Relaxed surfaces of HoAu (Cmcm)

Miller indices refer to the conventional cell with roughly a = 3.7 Å, b = 10.8 Å, c = 4.6 Å. A slab's termination, or an adsorbate's site, needn't be the most stable one. Unless it was free, the lattice is the bulk crystal's, which may come from another functional.

A (010) slab (6 Au and 6 Ho atoms), relaxed in r2SCAN:
12
Lattice="3.6974 0 0 0 4.6061 0 0 0 29.21" pbc="T T F"
Ho 0 1.152 7.777
Au 1.849 3.455 8.229
Au 1.849 1.152 10.142
Ho 0 3.455 10.672
Ho 1.849 1.152 13.104
Au 0 3.455 13.642
Au 0 1.152 15.568
Ho 1.849 3.455 16.106
Ho 0 1.152 18.538
Au 1.849 3.455 19.068
Au 1.849 1.152 20.981
Ho 0 3.455 21.433

A (111) slab (12 Au and 12 Ho atoms), relaxed in r2SCAN:
24
Lattice="5.7375 0 0 -1.1914 5.7851 0 0 0 30.1734" pbc="T T F"
Au 1.482 0.017 7.835
Ho 1.404 2.999 7.885
Ho 4.293 0.58 8.485
Au 4.203 3.552 8.55
Au 0.352 2.161 10.438
Ho 0.251 5.155 10.629
Ho 3.134 2.773 11.211
Au 3.052 5.775 11.344
Au -0.873 4.302 13.259
Ho 0.238 1.521 13.388
Ho 1.938 4.871 14.009
Au 3.042 2.078 14.145
Au 4.859 0.608 16.028
Ho 4.772 3.6 16.165
Ho 1.925 1.165 16.786
Au 1.845 4.169 16.914
Au 3.658 2.696 18.83
Ho 3.575 5.698 18.962
Ho 0.721 3.317 19.545
Au 1.811 0.525 19.735
Au 2.507 4.919 21.624
Ho 3.608 2.106 21.689
Au 0.682 2.669 22.339
Ho -0.432 5.472 22.288

A (101) slab (16 Au and 16 Ho atoms), relaxed in r2SCAN:
32
Lattice="5.9065 0 0 0 10.863 0 0 0 25.4318" pbc="T T F"
Au 4.967 6.465 7.848
Ho 2.019 6.94 7.783
Ho 4.972 9.354 7.783
Au 2.014 9.83 7.848
Au 3.883 0.968 9.097
Ho 0.923 1.507 9.112
Ho 3.877 3.925 9.112
Au 0.93 4.464 9.097
Au 2.668 6.417 10.554
Ho 5.621 6.94 10.618
Ho 2.668 9.354 10.618
Au 5.622 9.877 10.554
Au 1.528 0.964 11.946
Ho 4.495 1.503 11.943
Ho 1.542 3.928 11.943
Au 4.481 4.468 11.946
Au 0.388 6.395 13.486
Ho 3.327 6.935 13.488
Ho 0.374 9.36 13.488
Au 3.342 9.899 13.486
Ho 2.202 1.509 14.814
Ho 5.155 3.923 14.814
Au 5.154 0.986 14.878
Au 2.201 4.446 14.878
Au 3.939 6.399 16.335
Ho 0.993 6.938 16.32
Ho 3.946 9.356 16.32
Au 0.986 9.895 16.335
Au 2.856 1.033 17.584
Ho 5.803 1.509 17.649
Ho 2.85 3.923 17.649
Au 5.809 4.398 17.584

A (110) slab (8 Au and 8 Ho atoms), relaxed in r2SCAN:
16
Lattice="4.6061 0 0 0 5.7375 0 0 0 28.7201" pbc="T T F"
Au 3.455 1.348 7.839
Ho 3.455 4.216 8.708
Ho 1.152 1.341 9.605
Au 1.152 4.15 10.46
Au 3.455 0.243 11.175
Ho 3.455 3.083 12.138
Ho 1.152 0.222 13.077
Au 1.152 3.029 14.055
Au 3.455 4.872 14.665
Ho 3.455 1.942 15.643
Ho 1.152 4.818 16.582
Au 1.152 1.921 17.545
Au 3.455 3.751 18.26
Ho 3.455 0.822 19.115
Ho 1.152 3.684 20.012
Au 1.152 0.815 20.881
